Relaxed structures: In0.125Ga0.875As0.625Sb0.375/In0.25Al0.75As0.3125Sb0.6875 on InP(001)

Each layer is strained to the substrate's lattice, and an alloy is one quasirandom cell.

A superlattice of the two layers (Al17As23Ga22In9Sb25), relaxed in r2SCAN:
96
Lattice="8.3226 0 0 0 8.3226 0 0 0 36.5366" pbc="T T T"
Ga 0.016 0.025 0.788
Ga 4.131 0.018 0.846
Ga 8.315 4.126 0.829
Ga 4.152 4.143 0.929
As 6.256 0.018 2.139
As 2.051 0.014 2.216
As 6.265 4.134 2.24
As 2.04 4.136 2.283
Ga 6.307 6.278 3.514
Ga 6.25 2.031 3.588
Ga 1.983 6.271 3.596
Ga 2.062 2.036 3.659
As 4.195 1.982 4.982
As 8.281 1.986 4.995
Sb 4.184 6.313 5.04
As 8.269 6.34 4.982
Ga 8.23 0.005 6.46
In 8.24 4.166 6.46
Ga 4.264 0.111 6.569
In 4.26 4.028 6.595
Sb 2.05 0.045 8.01
As 6.283 0.038 8.007
Sb 2.044 4.126 8.205
As 6.296 4.131 8.198
Ga 6.253 6.285 9.432
Ga 6.344 2.042 9.538
Ga 2.085 6.302 9.597
Ga 1.952 2.026 9.719
Sb 4.191 2.044 11.084
As 8.267 2.05 11.108
Sb 4.209 6.276 11.089
Sb 8.287 6.27 11.091
Ga 8.3 4.059 12.547
Ga 8.289 0.099 12.599
Ga 4.181 4.154 12.618
Ga 4.194 0.006 12.7
As 2.066 4.13 13.939
As 2.049 0.029 13.975
As 6.257 4.13 13.976
As 6.276 0.027 14.052
Ga 1.996 6.237 15.285
Ga 6.329 6.215 15.33
Ga 2.089 2.082 15.381
Ga 6.24 2.104 15.421
As 0.016 2.159 16.739
As 0.017 6.169 16.739
As 4.154 2.069 16.815
Sb 4.149 6.251 16.807
Al 0.038 4.157 18.156
In 8.292 0.013 18.26
Al 4.217 0.111 18.325
Al 4.133 4.049 18.264
As 6.17 0.029 19.776
Sb 6.279 4.139 19.751
Sb 2.051 4.129 19.878
Sb 2.156 0.037 19.965
In 6.236 6.337 21.431
In 6.258 1.989 21.494
Al 2.076 6.223 21.466
Al 2.066 2.107 21.569
Sb 4.065 6.276 23.137
Sb 4.093 2.054 23.226
Sb 0.089 6.282 23.167
Sb 0.074 2.042 23.26
Al 4.143 4.205 24.711
Al 0.034 4.19 24.761
Al 4.031 8.282 24.83
Al 0.159 8.293 24.881
Sb 6.221 4.29 26.279
Sb 6.236 8.211 26.279
Sb 2.121 4.174 26.38
As 2.12 8.286 26.396
Al 2.201 1.963 27.84
In 6.126 2.09 27.92
Al 2.106 6.334 27.925
Al 6.225 6.251 28.022
As 0.032 6.225 29.307
Sb 0.116 2.126 29.404
As 4.131 6.284 29.394
As 4.029 2.031 29.487
Al 4.079 4.182 30.749
Al 0.086 4.31 30.831
Al 4.177 8.294 30.892
In 8.28 8.222 31.022
Sb 6.222 4.186 32.253
As 6.089 8.289 32.412
Sb 2.108 4.214 32.518
Sb 2.196 8.287 32.649
In 6.194 2.036 33.999
Al 2.099 2.124 34.13
In 6.175 6.271 34.068
Al 2.111 6.209 34.227
Sb 0.036 2.084 35.727
Sb 4.098 2.11 35.821
Sb 0.025 6.231 35.798
Sb 4.104 6.214 35.894
